Computed properties of In2Se5 (Cc)

The starting structure is a guess, made by putting other elements into another crystal's structure, and relaxing or resizing it with learned potentials.

How was it computed?
We optimised the atoms and lattice with plane-wave r2SCAN+D3(BJ) in VASP, keeping the symmetry. We then ran the hybrid HSE06+D3(BJ) (VASP) on the result. For comparison we relaxed it with rev-vdW-DF2 (VASP).

Computing times, on virtual CPUs of a shared Intel Xeon server
Method | k-points | One run
r2SCAN+D3(BJ) (VASP) | 6×6×2 | 4.1 min on 4 CPUs
rev-vdW-DF2 (VASP) | 6×6×2 | 2 min on 8 CPUs
r2SCAN (VASP) | 6×6×2 | 6.8 min on 4 CPUs
r2SCANh (VASP) | 3×3×1 | 2.8 min on 6 CPUs
HSE06+D3(BJ) (VASP) | 3×3×1 | 4.5 min on 6 CPUs
One run is the wall time to compute the 14-atom cell from scratch, at fixed geometry with those k-points, plus any analysis of its bands, orbitals and charges, which differs between methods.

Where are the atoms?
data_In2Se5
_symmetry_space_group_name_H-M 'Cc'
_symmetry_Int_Tables_number 9
_cell_length_a 4.096
_cell_length_b 15.543
_cell_length_c 12.256
_cell_angle_alpha 90
_cell_angle_beta 93.85
_cell_angle_gamma 90
loop_
_atom_site_label
_atom_site_fract_x
_atom_site_fract_y
_atom_site_fract_z
Se1 0.4609 0.5164 0.2873
Se2 0.4232 0.1886 0.9102
Se3 0.0993 0.1552 0.0605
Se4 0.0398 0.2233 0.7632
Se5 0.0149 0.3943 0.0402
In1 0.0056 0.0028 0.5105
In2 0.4632 0.1207 0.3194

What is known of its stability?
At 0 K, the machine-learned potential MACE-MPA-0+D3(BJ) finds no imaginary vibration in a supercell of 28 atoms.

What does the calculation predict?
Band gap (eV): r2SCAN+D3(BJ) gives 1.43, HSE06+D3(BJ) gives 1.93, rev-vdW-DF2 gives 0.87
Formation energy (eV/atom): r2SCAN+D3(BJ) gives −0.467, rev-vdW-DF2 gives −0.333
Volume per atom (Å³): r2SCAN+D3(BJ) gives 27.81, rev-vdW-DF2 gives 27.62
Harmonic-mean electron mass (m_e): r2SCAN+D3(BJ) gives 0.309, rev-vdW-DF2 gives 0.219

In r2SCAN+D3(BJ) the gap is indirect; the valence edge is mainly Se p; the conduction edge is mainly Se p and In s. HLE16 in the program VASP disagrees on the harmonic-mean electron mass, giving 0.564 m_e.